Relaxed crystal structures

Na3MoCl6 (P-31c), relaxed in PBE:
{"group": "P-31c", "cell": {"a": 6.958, "c": 12.424}, "sites": [["Mo", "2d", "2/3", "1/3", 0.25], ["Na", "2a", 0, 0, 0.25], ["Na", "4f", "1/3", "2/3", 0.0395], ["Cl", "12i", 0.3749, 0.0525, 0.1328]]}

Cs2AgMoCl6 (Fm-3m), relaxed in PBE:
{"group": "Fm-3m", "cell": {"a": 10.509}, "sites": [["Mo", "4a", 0, 0, 0], ["Ag", "4b", 0.5, 0.5, 0.5], ["Cs", "8c", 0.25, 0.25, 0.25], ["Cl", "24e", 0.2357, 0, 0]]}

CsMnMoCl6 (F-43m), relaxed in PBE:
{"group": "F-43m", "cell": {"a": 10.036}, "sites": [["Mo", "4a", 0, 0, 0], ["Mn", "4b", 0.5, 0.5, 0.5], ["Cs", "4c", 0.25, 0.25, 0.25], ["Cl", "24f", 0.2461, 0, 0]]}

Cs2NaMoCl6 (Fm-3m), relaxed in PBE:
{"group": "Fm-3m", "cell": {"a": 10.594}, "sites": [["Mo", "4a", 0, 0, 0], ["Na", "4b", 0.5, 0.5, 0.5], ["Cs", "8c", 0.25, 0.25, 0.25], ["Cl", "24e", 0.2329, 0, 0]]}

Cs2MoCl6 (Fm-3m), relaxed in PBE:
{"group": "Fm-3m", "cell": {"a": 10.596}, "sites": [["Mo", "4a", 0, 0, 0], ["Cs", "8c", 0.25, 0.25, 0.25], ["Cl", "24e", 0.2266, 0, 0]]}

CrMoCl6 (R3), relaxed in PBE:
{"group": "R3", "cell": {"a": 6.212, "c": 20.129}, "sites": [["Mo", "3a", 0, 0, 0.3333], ["Cr", "3a", 0, 0, 0.6666], ["Cl", "9b", 0.3132, 0.3425, 0.4005], ["Cl", "9b", 0.3131, -0.0293, 0.266]]}

CrMoCl6 (R-3), relaxed in PBE:
{"group": "R-3", "cell": {"a": 6.112, "c": 16.546}, "sites": [["Mo", "3a", 0, 0, 0], ["Cr", "3b", 0, 0, 0.5], ["Cl", "18f", 0.0172, 0.3369, 0.0841]]}

K3MoCl6 (P21/c), relaxed in PBE:
{"group": "P2_1/n", "cell": {"a": 7.368, "b": 7.723, "c": 10.568, "beta": 89.48}, "sites": [["Mo", "2a", 0, 0, 0], ["K", "2d", 0, 0, 0.5], ["K", "4e", 0.5248, 0.9275, 0.2517], ["Cl", "4e", 0.1117, 0.0384, 0.2178], ["Cl", "4e", 0.7288, 0.1731, 0.0539], ["Cl", "4e", 0.1618, 0.2678, 0.9366]]}

CrMoCl6 (Fdd2), relaxed in PBE:
{"group": "Fdd2", "cell": {"a": 7.469, "b": 10.186, "c": 21.477}, "sites": [["Mo", "8a", 0, 0, 0.0833], ["Cr", "8a", 0, 0, -0.084], ["Cl", "16b", 0.2156, 0.0012, -0.0027], ["Cl", "16b", 0.0173, 0.2402, 0.0901], ["Cl", "16b", -0.0104, 0.2334, -0.0889]]}

CrMoI6 (Fdd2), relaxed in PBE:
{"group": "Fdd2", "cell": {"a": 8.514, "b": 11.653, "c": 24.539}, "sites": [["Mo", "8a", 0, 0, 0.0833], ["Cr", "8a", 0, 0, -0.0841], ["I", "16b", 0.2196, -0.0003, -0.0018], ["I", "16b", 0.0118, 0.2406, 0.0897], ["I", "16b", -0.0073, 0.2364, -0.0894]]}

LiVMoCl6 (Fdd2), relaxed in PBE:
{"group": "Fdd2", "cell": {"a": 7.467, "b": 10.144, "c": 21.166}, "sites": [["Mo", "8a", 0, 0, 0.0833], ["V", "8a", 0, 0, -0.079], ["Li", "8a", 0, 0, 0.4192], ["Cl", "16b", 0.2336, 0.0039, 0.0011], ["Cl", "16b", 0.0048, 0.2431, 0.0904], ["Cl", "16b", -0.0142, 0.245, -0.0854]]}
